Relaxed structures: Fd-3m MgSc2S4(110) on F-43m GaSb(110)

1 cell of MgSc2S4(110) on 3 of GaSb(110), with [1-10] along [1-1-2]; the film is strained by −0.5% and −0.5% in the plane and +0.4% along its normal. The learned potential PET-MAD placed the film on the substrate, for up to three pairs of terminations. DFT then relaxed up to 6 Å on each side of the interface, with the rest of the substrate held and the rest of the film rigid, and the same atoms of each slab alone.

The interface (33 Ga, 10 Mg, 40 S, 33 Sb and 20 Sc atoms), relaxed in r2SCAN+rVV10:
136
Lattice="4.3202 6.1097 0 -8.6404 6.1097 0 0 0 56" pbc="T T F"
Sb -2.166 1.736 6.728
Sb -6.486 7.846 6.728
Sb -2.166 7.846 6.728
Ga -0.007 0.458 7.508
Ga -4.328 6.568 7.508
Ga -0.007 6.568 7.508
Ga -2.155 3.026 9.065
Ga -6.476 9.136 9.065
Ga -2.156 9.136 9.065
Sb -4.317 4.568 9.193
Sb 0.003 4.568 9.193
Sb -4.317 10.677 9.193
Ga 0.003 0.015 11.336
Sb -2.157 1.552 11.3
Ga -4.317 6.124 11.336
Ga 0.003 6.124 11.336
Sb -6.477 7.662 11.3
Sb -2.157 7.662 11.3
Ga -2.16 3.055 13.482
Ga 2.16 3.055 13.482
Sb -4.32 4.582 13.482
Sb 0 4.582 13.482
Ga -2.16 9.165 13.482
Sb -4.32 10.692 13.482
Ga 0 0 15.642
Sb -2.16 1.527 15.642
Ga -4.32 6.11 15.642
Ga 0 6.11 15.642
Sb -6.48 7.637 15.642
Sb -2.16 7.637 15.642
Ga -2.16 3.055 17.802
Ga 2.16 3.055 17.802
Sb -4.32 4.582 17.802
Sb 0 4.582 17.802
Ga -2.16 9.165 17.802
Sb -4.32 10.692 17.802
Ga 0 0 19.962
Sb -2.16 1.527 19.962
Ga -4.32 6.11 19.962
Ga 0 6.11 19.962
Sb -6.48 7.637 19.962
Sb -2.16 7.637 19.962
Ga -2.16 3.055 22.122
Ga 2.16 3.055 22.122
Sb -4.32 4.582 22.122
Sb 0 4.582 22.122
Ga -2.16 9.165 22.122
Sb -4.32 10.692 22.122
Ga -0.031 6.142 24.227
Ga -4.316 6.118 24.278
Sb 2.163 7.614 24.262
Sb -6.477 7.651 24.288
Ga -4.298 12.201 24.288
Sb -2.167 7.683 24.367
Sb -0.037 4.601 26.333
Ga -2.16 3.028 26.416
Sb -4.3 4.593 26.442
Sb -4.318 10.609 26.439
Ga 2.089 3.027 26.478
Ga -2.116 9.128 26.662
Ga 0.136 0.374 28.12
Ga -4.375 6.381 28.392
Ga -0.066 6.119 28.473
Sb 2.148 7.616 28.601
Sb -6.468 7.924 28.824
Sb -2.134 7.748 29.014
S 0.157 4.381 30.006
S -4.421 4.818 30.294
Sc -2.21 3.642 30.578
Sc -1.586 9.426 31.827
S -3.734 10.706 31.794
Mg 0.571 5.62 32.048
S 0.72 8.099 32.032
S -5.799 7.851 32.125
Sc -3.904 6.319 32.305
S -1.751 5.027 32.602
Mg -7.497 6.502 33.105
S -2.649 8.018 33.713
Sc -4.798 9.438 33.734
S -4.937 4.7 33.871
S 1.738 4.803 34.049
S -0.571 1.831 34.074
Sc -2.734 3.27 34.07
S -3.826 10.911 35.731
Sc 0.62 3.289 35.834
Sc 2.764 6.341 35.842
Mg -1.614 7.112 35.761
S -5.833 8.025 35.79
S -1.566 4.675 35.925
S 0.695 7.881 35.911
Mg -5.872 5.605 35.968
S -0.508 1.791 37.621
S 1.78 4.751 37.617
Sc -2.607 3.269 37.733
Sc -4.768 9.378 37.728
S -4.699 4.75 37.844
S -2.669 7.902 37.84
Mg 0.626 0.976 39.619
S -1.646 4.751 39.619
Mg 0.647 5.558 39.62
Sc -3.682 6.327 39.619
S -5.721 7.895 39.618
S 0.629 7.995 39.618
Sc -1.528 9.381 39.619
S -3.687 10.762 39.618
S -4.7 4.751 41.393
S -2.668 7.901 41.397
Sc -2.608 3.268 41.504
Sc -4.767 9.379 41.509
S -0.509 1.792 41.616
S 1.781 4.75 41.619
Sc 0.632 3.272 43.394
S -1.526 4.652 43.394
Mg -5.834 5.558 43.395
Sc 2.799 6.327 43.394
Mg -1.534 7.086 43.394
S 0.759 7.895 43.394
S -5.851 7.995 43.394
S -3.806 10.861 43.394
S 1.813 4.731 45.144
S -0.491 1.775 45.19
Sc -2.541 3.217 45.217
S -4.651 4.715 45.298
Sc -4.74 9.361 45.392
S -2.639 7.874 45.503
Mg 0.55 5.616 46.884
S -1.673 4.857 47.111
Sc -3.917 6.275 47.069
S 0.527 7.967 47.117
Sc -1.557 9.612 47.07
S -5.73 7.875 47.172
S -3.671 10.79 47.174
Mg 0.586 1.012 47.421
Sc -2.512 3.204 48.731
S -4.593 4.673 48.915
S -0.662 1.909 49.265

The strained slab of Fd-3m MgSc2S4(110) alone (10 Mg, 40 S and 20 Sc atoms), relaxed in r2SCAN+rVV10:
70
Lattice="4.3202 6.1097 0 -8.6404 6.1097 0 0 0 32" pbc="T T F"
S 0.038 3.146 6.582
S -4.451 4.789 6.555
Sc -2.38 3.456 6.925
Mg 0.761 1.268 8.121
Mg 0.558 5.079 8.117
S -5.57 8.065 8.123
S 0.687 7.87 8.187
S -3.522 10.988 8.188
Sc -1.479 9.621 8.302
Sc -3.955 6.31 8.514
S -1.781 5.024 8.694
S -2.626 8.009 9.904
Sc -4.713 9.54 9.928
S -0.508 1.782 10.243
S -4.755 4.684 10.208
S 1.76 4.78 10.211
Sc -2.621 3.179 10.292
S -5.781 8.043 11.934
Sc 0.67 3.24 12.004
Sc 2.814 6.295 12.025
Mg -1.601 7.091 11.954
S -3.831 10.855 12.028
S -1.533 4.641 12.072
Mg -5.932 5.651 12.133
S 0.728 7.834 12.076
S -0.509 1.769 13.794
S 1.779 4.729 13.79
Sc -2.608 3.247 13.906
Sc -4.769 9.356 13.901
S -4.7 4.728 14.016
S -2.67 7.88 14.013
Mg 0.625 0.954 15.791
S -1.647 4.729 15.791
Mg 0.646 5.537 15.793
Sc -3.683 6.305 15.791
S -5.722 7.874 15.791
S 0.628 7.973 15.791
Sc -1.529 9.359 15.791
S -3.688 10.74 15.79
S -4.701 4.729 17.565
S -2.669 7.879 17.57
Sc -2.609 3.246 17.677
Sc -4.768 9.357 17.681
S -0.51 1.77 17.788
S 1.78 4.728 17.792
Sc 0.631 3.25 19.567
S -1.527 4.63 19.566
Mg -5.835 5.537 19.568
Sc 2.797 6.305 19.567
Mg -1.535 7.064 19.567
S 0.758 7.874 19.567
S -5.852 7.973 19.566
S -3.807 10.839 19.567
S 1.812 4.71 21.316
S -0.492 1.753 21.363
Sc -2.542 3.196 21.389
S -4.652 4.693 21.471
Sc -4.742 9.339 21.565
S -2.64 7.852 21.676
Mg 0.549 5.594 23.056
Sc -3.917 6.253 23.242
Sc -1.558 9.591 23.243
S -1.674 4.836 23.284
S -5.731 7.853 23.345
S 0.526 7.945 23.29
S -3.672 10.768 23.347
Mg 0.585 0.99 23.594
Sc -2.513 3.182 24.903
S -4.594 4.651 25.087
S -0.663 1.887 25.437
